Relaxed structures: amorphous Si25Ag9Se66

A learned potential made each cell by melting and quenching, and DFT then relaxed it at 0 K.

A cell of the glass, with its volume free (Ag8Se65Si25), relaxed in r2SCAN+rVV10:
98
Lattice="13.9089 0 0 0 13.9089 0 0 0 13.9089" pbc="T T T"
Si 13.763 12.859 0.089
Si 0.879 8.126 0.246
Ag 7.988 8.431 0.253
Si 12.249 10.492 0.465
Se 5.086 0.372 0.71
Se 0.343 0.975 0.901
Si 10.982 3.896 0.943
Se 3.38 3.446 0.995
Se 10.689 9.137 1.333
Se 6.168 5.096 1.543
Ag 2.006 5.479 1.844
Se 0.086 11.265 1.752
Se 10.633 1.788 1.88
Se 7.41 3.164 2.048
Se 7.179 10.398 2.127
Se 7.793 6.706 2.319
Se 0.298 7.431 2.296
Se 10.955 5.571 2.477
Se 3.851 11.666 2.498
Si 12.751 1.367 2.598
Se 4.521 7.996 2.771
Si 4.512 13.803 2.837
Si 9.347 10.215 2.884
Si 3.863 2.857 3.134
Se 13.854 3.286 3.176
Se 9.99 12.385 3.241
Si 6.772 8.495 3.441
Se 2.767 1 3.836
Si 6.098 2.498 3.792
Ag 1.25 9.286 3.752
Se 6.402 0.246 4.13
Si 12.146 4.507 4.074
Se 3.142 4.83 4.226
Se 9.232 8.656 4.438
Se 12.954 0.155 4.57
Se 3.063 10.93 4.627
Si 4.085 8.786 4.837
Si 11.565 12.245 4.866
Se 12.579 10.177 5.137
Se 13.116 6.179 5.34
Se 9.516 1.781 5.557
Se 6.215 8.826 5.642
Se 6.17 3.811 5.667
Si 10.97 3.531 5.818
Se 2.369 7.756 5.858
Se 2.112 3.642 6.005
Si 8.183 3.312 6.628
Se 9.539 5.156 6.566
Si 0.19 4.705 6.788
Se 10.76 12.431 7.018
Se 12.686 2.938 7.23
Si 11.521 10.285 7.191
Se 1.176 12.412 7.615
Se 9.872 8.721 7.672
Se 4.483 1.049 7.913
Se 6.57 11.711 8.183
Ag 2.769 7.251 8.344
Se 3.141 11.268 8.317
Se 7.92 2.402 8.706
Se 5.032 8.39 8.66
Se 1.194 0.535 8.75
Se 0.93 5.497 8.755
Si 4.688 12.938 8.756
Se 12.892 9.867 8.997
Se 4.648 4.698 9.053
Si 11.005 8.7 9.633
Si 6.675 3.898 9.89
Si 5.572 6.637 9.92
Se 8.024 12.504 9.863
Se 11.088 4.644 9.964
Se 7.75 5.954 9.969
Se 12.367 0.801 10.214
Ag 4.011 2.111 10.289
Se 2.105 8.57 10.448
Ag 13.755 7.183 10.516
Si 0.59 0.566 10.998
Se 11.203 6.819 11.018
Se 4.665 13.315 11.022
Se 10.273 10.047 11.323
Se 1.67 2.46 11.582
Se 10.542 1.38 11.729
Se 8.07 9.18 11.672
Se 6.146 2.922 11.84
Se 5.036 11.063 11.773
Si 7.283 11.42 11.771
Ag 7.492 0.755 11.918
Si 10.954 3.597 11.991
Se 5.211 6.98 12.212
Se 1.311 12.644 12.234
Si 3.085 7.745 12.293
Se 13.13 9.02 12.854
Se 1.559 6.149 13.085
Ag 3.153 1.304 13.34
Se 12.737 3.984 13.391
Se 9.274 4.321 13.381
Se 11.606 12.453 13.41
Se 8.185 12.638 13.377
Se 2.795 9.353 13.883

A cell of the glass, with its volume free (Ag10Se67Si25), relaxed in r2SCAN+rVV10:
102
Lattice="14.0816 0 0 0 14.0816 0 0 0 14.0816" pbc="T T T"
Si 7.384 8.143 0.153
Se 2.983 3.502 0.602
Ag 0.462 6.843 0.796
Se 8.799 14.074 0.869
Se 6.325 9.977 1.011
Se 12.642 3.185 1.14
Ag 10.76 1.511 1.262
Se 6.533 3.503 1.513
Si 8.435 4.752 1.523
Si 12.097 10.749 1.739
Se 3.821 7.299 1.863
Se 8.103 6.965 2.016
Se 12.817 12.9 2.02
Se 0.957 1.181 2.511
Se 9.945 10.409 2.52
Si 2.626 2.72 2.677
Si 5.02 9.114 2.69
Se 10.026 3.992 3.019
Se 13.356 7.244 3.122
Se 3.782 10.935 3.282
Si 13.06 9.421 3.375
Se 4.374 1.664 3.66
Si 5.845 3.415 3.713
Se 1.725 4.6 3.656
Si 3.382 6.161 3.84
Ag 11.013 6.502 3.781
Si 13.632 12.499 4.133
Se 6.629 12.566 4.366
Se 0.602 10.504 4.501
Se 1.335 13.913 4.469
Se 6.243 8.8 4.583
Se 11.04 9.915 4.602
Se 9.925 13.531 4.697
Se 5.259 5.317 4.809
Si 9.058 4.102 5.139
Si 5.269 10.855 5.054
Se 2.663 7.863 5.173
Se 7.321 2.622 5.259
Si 11.608 12.238 5.401
Se 9.014 6.346 5.466
Si 8.192 12.655 6.031
Se 13.869 2.217 6.209
Se 10.41 2.782 6.442
Se 14.019 6.022 6.384
Se 8.502 10.395 6.585
Se 4.446 10.905 7.149
Ag 4.034 13.385 7.146
Se 3.421 1.744 7.229
Si 1.874 7.025 7.163
Si 13.539 4.081 7.486
Se 11.491 8.583 7.531
Se 11.724 12.173 7.694
Se 7.643 13.876 7.762
Si 1.272 1.738 7.91
Ag 9.537 6.777 7.932
Se 1.15 9.125 7.978
Se 11.286 4.244 8.074
Se 7.033 6.134 8.148
Si 10.22 10.48 8.076
Se 3.525 6.217 8.429
Se 0.385 13.959 8.947
Ag 6.207 12.02 9.004
Se 7.307 2.826 9.053
Si 13.318 8.565 9.055
Se 0.823 3.558 9.235
Ag 4.546 2.086 9.485
Se 13.246 6.386 9.694
Se 9.732 0.25 10.135
Se 7.032 4.957 10.058
Se 9.417 10.788 10.184
Se 3.662 13.382 10.341
Ag 3.219 4.506 10.505
Se 9.879 6.967 10.453
Ag 2.472 7.241 10.649
Se 12.899 10.18 10.574
Se 7.596 1.12 10.791
Se 2.699 9.917 10.776
Si 1.535 13.977 10.915
Se 6.408 8.721 11.036
Si 8.727 8.735 11.051
Se 12.317 3.696 11.569
Se 6.733 12.294 11.633
Si 0.745 10.516 11.796
Se 4.905 3.036 11.862
Si 13.399 5.721 11.897
Se 11.073 0.316 12.069
Se 1.375 1.814 12.133
Si 4.641 12.609 12.265
Se 0.551 12.674 12.475
Se 1.454 5.805 12.591
Se 6.176 6.993 12.655
Se 3.78 10.475 12.851
Si 3.45 1.859 13.128
Ag 8.303 1.86 13.226
Se 9.238 9.054 13.283
Se 10.075 12.752 13.436
Se 9.196 4.363 13.461
Se 12.031 6.565 13.518
Si 11.569 4.291 13.643
Se 12.297 9.973 13.717
Se 0.574 9.565 13.904
Se 4.236 14.008 14.08

A cell of the glass, with its volume free (Ag8Se65Si25), relaxed in r2SCAN+rVV10:
98
Lattice="14.006 0 0 0 14.006 0 0 0 14.006" pbc="T T T"
Si 0.051 4.115 0.492
Si 9.985 10.895 0.648
Si 4.135 0.164 0.697
Si 9.145 6.8 0.794
Se 9.928 4.649 1.023
Se 7.893 10.019 1.061
Se 6.292 13.442 1.088
Si 7.65 4.354 1.306
Se 2.178 13.078 1.258
Se 11.021 12.891 1.373
Se 11.178 7.458 1.576
Se 0.851 5.765 1.835
Se 11.627 9.814 1.758
Se 4.279 2.082 1.902
Se 13.047 2.743 1.972
Se 7.191 6.538 1.987
Se 9.42 0.502 2.095
Si 6.224 1.151 2.601
Se 0.918 9.074 2.918
Se 7.634 2.896 3.104
Se 4.493 10.975 3.053
Si 2.657 12.287 3.341
Si 0.183 4.173 3.393
Ag 12.673 12.707 3.569
Se 2.155 3.231 4.047
Se 8.583 11.158 4.033
Se 0.748 11.14 4.085
Si 8.758 13.413 4.067
Ag 13.362 7.699 4.369
Ag 3.503 9.259 4.551
Se 6.682 0.198 4.711
Se 13.283 1.021 4.757
Se 12.95 5.169 4.97
Se 10.89 8.37 5.095
Se 3.045 13.754 5.062
Si 1.393 1.372 5.162
Ag 5.954 11.285 5.153
Se 7.272 8.265 5.286
Se 9.409 5.373 5.424
Ag 10.74 10.935 5.404
Se 10.526 13.446 5.478
Se 5.8 4.72 5.561
Se 9.848 3.131 6.157
Si 7.418 6.183 6.232
Se 2.092 8.157 6.278
Se 2.296 5.73 6.432
Se 12.906 10.139 6.985
Ag 0.092 4.18 7.091
Se 1.922 2.07 7.35
Si 11.229 8.546 7.314
Se 4.277 5.014 7.363
Si 7.595 8.945 7.458
Se 6.133 10.728 7.71
Se 6.512 2.225 7.87
Se 13.166 13.346 7.901
Si 8.743 2.617 8.081
Se 11.773 6.461 8.111
Se 2.222 11.25 8.111
Se 7.836 12.709 8.168
Se 9.576 9.789 8.321
Se 7.441 6.828 8.432
Si 2.43 9.007 8.385
Se 9.733 0.575 8.608
Si 0.253 1.215 8.686
Se 12.626 2.736 8.748
Si 13.998 11.407 8.699
Se 4.312 13.786 9.082
Si 6.522 0.328 9.178
Se 4.283 8.018 9.185
Se 0.554 8.239 9.365
Se 9.173 3.692 10.053
Se 1.247 5.129 10.418
Se 11.616 6.838 10.437
Se 1.143 0.621 10.721
Si 9.252 1.468 10.746
Si 3.383 1.044 10.776
Se 4.154 3.214 10.769
Se 13.565 11.215 10.948
Se 7.212 0.618 11.33
Ag 12.31 2.8 11.3
Si 0.86 9.349 11.338
Se 6.467 10.119 11.343
Si 4.599 8.708 11.356
Si 13.577 6.23 11.541
Se 2.927 10.123 12.03
Si 2.587 4.277 12.074
Se 10.758 0.934 12.308
Se 9.866 10.885 12.364
Se 5.317 6.824 12.456
Se 4.122 13.711 12.453
Se 8.703 7.282 12.586
Si 8.111 9.482 12.828
Se 12.484 4.808 12.967
Se 0.009 7.988 12.954
Ag 8.977 2.377 13.408
Se 1.632 2.794 13.521
Se 6.739 3.597 13.473
Se 3.42 5.879 13.492

A cell of the glass, with its volume free (Ag10Se67Si25), relaxed in r2SCAN+rVV10:
102
Lattice="14.057 0 0 0 14.057 0 0 0 14.057" pbc="T T T"
Se 13.527 0.285 0.098
Si 0.727 12.441 0.054
Se 10.812 9.543 0.752
Si 13.921 6.433 0.996
Se 4.18 12.865 1.333
Si 8.83 2.017 1.371
Se 1.973 5.586 1.408
Se 11.931 5.372 1.458
Si 12.903 9.957 1.505
Se 9.011 13.843 1.479
Se 6.737 2.848 1.795
Si 7.784 8.469 1.869
Se 6.994 10.609 1.873
Se 3.411 2.221 2.032
Se 1.883 12.128 2.081
Ag 2.272 9.426 2.168
Ag 12.478 13.967 2.391
Se 14.043 8.168 2.52
Se 9.908 8.293 2.597
Se 10.603 2.709 2.896
Se 1.324 2.809 3.096
Se 6.601 6.909 3.092
Se 13.338 11.428 3.092
Se 0.493 0.843 3.843
Si 11.573 4.901 3.75
Se 4.294 9.619 4.058
Se 7.681 0.92 4.475
Si 9.927 1.321 4.665
Se 11.308 13.682 4.71
Si 5.891 8.18 4.84
Se 13.348 4.234 4.888
Se 3.716 5.391 4.885
Se 10.343 6.221 5.098
Se 4.239 1.836 5.317
Se 5.249 12.704 5.422
Se 1.774 11.485 5.702
Se 7.595 9.31 5.839
Ag 12.929 1.857 5.852
Si 3.937 10.923 5.915
Ag 12.77 6.712 6.117
Si 4.661 3.861 6.285
Si 7.699 2.195 6.363
Se 6.911 4.318 6.357
Se 4.809 6.877 6.393
Se 1.097 7.677 6.588
Se 9.952 2.436 6.66
Si 4.836 0.344 6.922
Se 12.61 10.505 6.851
Si 0.763 9.862 7.003
Se 13.939 0.031 7.317
Se 1.491 3.271 7.258
Ag 10.11 5.201 7.686
Si 6.668 9.62 7.931
Se 4.378 10.001 7.966
Se 6.774 0.953 8.06
Se 9.487 12.002 8.217
Si 1.386 1.27 8.337
Se 3.54 4.066 8.318
Se 9.429 7.766 8.447
Ag 2.723 7.183 8.61
Se 3.433 0.106 8.736
Se 7.194 11.693 8.691
Si 13.073 10.578 9.085
Se 1.279 10.501 9.168
Se 7.023 7.802 9.287
Se 11.513 1.909 9.555
Se 13.333 5.227 9.618
Se 9.834 3.554 9.833
Ag 5 2.128 9.967
Se 12.678 8.529 9.99
Se 6.065 4.605 10.073
Se 12.39 12.36 10.282
Si 10.474 8.282 10.426
Si 10.14 11.939 10.407
Si 13.218 3.076 10.476
Se 0.94 1.623 10.576
Se 4.356 7.811 10.564
Ag 8.057 1.824 10.694
Si 4.551 5.678 11.236
Se 2.361 4.96 11.481
Se 9.49 10.035 11.514
Se 9.373 13.599 11.688
Si 12.623 5.721 11.767
Se 10.489 6.569 11.956
Se 2.224 12.554 12.333
Se 5.943 1.483 12.425
Se 5.928 11.467 12.404
Se 12.91 3.646 12.678
Se 13.935 7.233 12.922
Se 8.245 4.571 13.049
Se 9.627 2.69 13.41
Se 13.703 10.529 13.502
Si 6.437 3.325 13.614
Si 2.783 4.421 13.634
Si 3.909 11.637 13.553
Ag 7.282 13.491 13.576
Se 4.99 5.241 13.691
Se 7.379 7.983 13.688
Ag 11.043 13.721 13.801
Se 2.624 2.187 13.88
Se 3.779 9.345 14.009
Si 6.057 9.804 14.019

A cell of the glass, with its volume free (Ag8Se65Si25), relaxed in r2SCAN+rVV10:
98
Lattice="13.9712 0 0 0 13.9712 0 0 0 13.9712" pbc="T T T"
Se 3.93 7.08 0.069
Se 9.234 2.433 0.175
Si 2.332 3.053 0.223
Se 10.851 7.455 0.276
Si 9.979 9.475 0.376
Si 12.769 3.873 0.494
Si 4.623 4.906 0.604
Se 8.482 6.158 0.638
Se 5.72 1.002 0.842
Ag 5.702 8.981 0.82
Se 11.707 11.043 0.758
Se 2.131 0.91 0.913
Si 13.721 9.957 1.125
Se 1.118 11.862 1.231
Se 6.648 4.518 1.442
Ag 1.31 6.408 1.369
Se 12.483 1.84 1.483
Se 8.37 10.153 1.896
Ag 4.32 11.318 2.02
Se 2.943 4.271 2.121
Se 12.709 5.22 2.367
Se 2.79 9.348 2.719
Si 6.432 0.515 2.974
Se 8.523 13.603 3.115
Se 5.473 7.213 3.167
Si 11.967 3.208 3.264
Se 13.808 9.259 3.385
Se 9.712 3.527 3.502
Se 4.341 13.501 3.525
Se 11.428 8.863 3.726
Se 11.983 13.295 3.802
Ag 0.167 11.962 4.161
Si 8.835 1.578 4.343
Si 4.189 8.729 4.305
Se 6.643 2.215 4.48
Se 5.724 10.311 5.012
Se 6.684 6.555 5.107
Se 13.032 2.73 5.196
Si 4.453 12.183 5.42
Si 11.939 0.706 5.51
Se 2.209 11.515 5.829
Se 3.113 7.56 5.965
Si 11.531 8.549 5.966
Se 4.252 3.993 6.211
Se 9.795 1.064 6.316
Se 9.296 8.097 6.343
Se 2.116 1.372 6.407
Si 4.868 6.2 6.433
Se 12.859 6.715 6.361
Se 12.256 10.449 6.928
Se 5.312 13.395 7.126
Se 8.18 11.509 7.278
Se 12.597 13.927 7.594
Si 0.88 0.138 7.861
Se 1.532 4.783 7.873
Se 7.532 2.962 8.092
Se 1.887 12.065 8.145
Si 5.444 3.884 8.202
Se 8.89 9.464 8.195
Si 2.245 2.655 8.307
Si 6.141 11.576 8.288
Se 4.771 9.755 8.397
Se 5.613 6.152 8.594
Si 13.124 6.979 8.622
Ag 12.164 2.67 9.059
Si 11.791 10.055 9.144
Se 0.952 8.268 9.239
Se 13.602 4.829 9.404
Se 4.171 2.534 9.499
Se 11.239 7.755 9.659
Se 0.941 1.466 9.77
Se 10.114 1.436 9.992
Se 10.764 11.75 10.054
Si 8.272 2.681 10.274
Se 13.774 10.104 10.312
Se 6.282 12.045 10.524
Si 4.981 10.184 10.671
Se 8.281 4.827 11.128
Se 6.665 1.476 11.423
Se 6.16 8.387 11.557
Se 2.519 12.678 11.605
Se 4.288 6.974 11.669
Se 2.952 10.321 11.805
Ag 12.295 8.367 12.122
Ag 12.133 11.553 12.204
Se 13.262 0.005 12.312
Ag 11.198 1.674 12.354
Se 8.852 9.94 12.435
Se 11.476 4.569 12.662
Se 4.035 3.601 12.787
Se 0.626 4.077 13.1
Si 9.207 4.517 13.183
Se 8.947 13.203 13.424
Si 1.113 13.347 13.396
Si 7.568 1.046 13.472
Se 0.452 8.329 13.76
Se 5.565 11.448 13.755
Si 7.756 11.305 13.938

A cell of the glass, with its volume free (Ag10Se67Si25), relaxed in r2SCAN+rVV10:
102
Lattice="14.0239 0 0 0 14.0239 0 0 0 14.0239" pbc="T T T"
Si 12.279 3.516 -0.001
Se 13.283 5.552 0.011
Se 9.491 7.479 0.242
Se 5.391 6.231 0.416
Ag 0.101 11.373 0.677
Se 6.069 13.101 0.84
Si 8.354 13.558 1.063
Se 12.8 9.051 1.242
Se 2.003 7.451 1.56
Se 9.413 11.558 1.611
Se 12.288 2.365 1.956
Se 2.405 0.571 2.057
Ag 5.296 7.97 2.194
Ag 4.815 10.913 2.313
Se 8.701 1.266 2.502
Se 2.103 10.998 2.479
Se 13.051 12.933 2.688
Se 5.175 2.958 3.075
Se 1.408 3.976 3.102
Se 11.411 9.262 3.2
Si 1.372 12.95 3.29
Se 9.019 5.053 3.357
Si 1.813 6.182 3.443
Si 13.169 3.762 3.519
Se 12.203 5.868 3.65
Si 3.891 1.166 3.717
Si 6.852 1.564 3.815
Ag 7.52 7.06 3.801
Si 11.973 11.382 4.042
Se 5.597 13.688 4.179
Se 6.068 9.169 4.285
Ag 0.89 9.503 4.264
Se 0.069 7.057 4.642
Se 10.036 12.41 4.726
Se 3.655 6.203 4.806
Se 12.584 2.241 5.159
Si 8.833 4.354 5.478
Si 4.263 8.345 5.515
Se 1.919 13.309 5.523
Se 2.632 1.534 5.581
Se 7.993 2.19 5.733
Se 10.092 8.828 5.826
Se 2.982 10.119 5.853
Se 13.286 11.028 5.879
Se 7.178 5.73 6.284
Si 9.471 10.971 6.446
Se 7.316 11.619 6.757
Si 12.434 3.624 6.949
Se 0.357 4.83 7.075
Se 10.449 4.805 7.075
Si 11.903 9.607 7.139
Ag 1.376 8.96 7.415
Se 10.023 0.37 7.704
Se 4.94 7.733 7.666
Se 6.192 0.831 8.013
Si 7.964 13.408 8.075
Se 6.599 4.47 8.255
Se 13.155 8.226 8.343
Se 2.816 6.897 8.428
Se 10.607 10.928 8.43
Se 12.634 2.447 8.879
Si 0.567 3.623 9.018
Se 8.041 8.022 8.967
Se 13.514 13.017 9.071
Se 2.451 2.467 9.313
Se 4.787 13.392 9.254
Ag 13.928 10.5 9.525
Si 6.942 6.165 9.707
Si 10.109 0.115 9.99
Ag 1.534 0.123 10.141
Se 3.572 10.162 10.123
Se 8.37 12.617 10.165
Se 9.438 2.244 10.546
Se 0.427 5.398 10.475
Si 3.338 7.907 10.464
Ag 3.769 4.094 10.912
Se 12.046 13.33 10.936
Se 11.147 6.704 10.984
Se 5.101 6.546 11.063
Se 8.18 9.001 11.166
Se 5.733 2.138 11.455
Se 8.073 5.232 11.469
Si 5.145 13.911 11.47
Se 12.225 8.682 11.763
Si 9.214 7.118 12.019
Se 0.655 10.98 12.242
Si 2.904 10.988 12.24
Se 3.052 13.379 12.25
Se 2.071 7.62 12.355
Se 13.549 2.36 12.494
Si 0.547 4.408 12.534
Se 6.655 12.59 12.578
Ag 6.036 8.575 12.718
Si 9.073 2.155 12.778
Se 2.673 4.117 13.437
Se 10.106 11.022 13.36
Se 9.916 0.179 13.492
Se 6.887 2.436 13.489
Se 10.049 3.962 13.757
Si 11.112 9.025 13.75
Se 4.229 10.056 13.806
Si 3.21 6.32 13.951
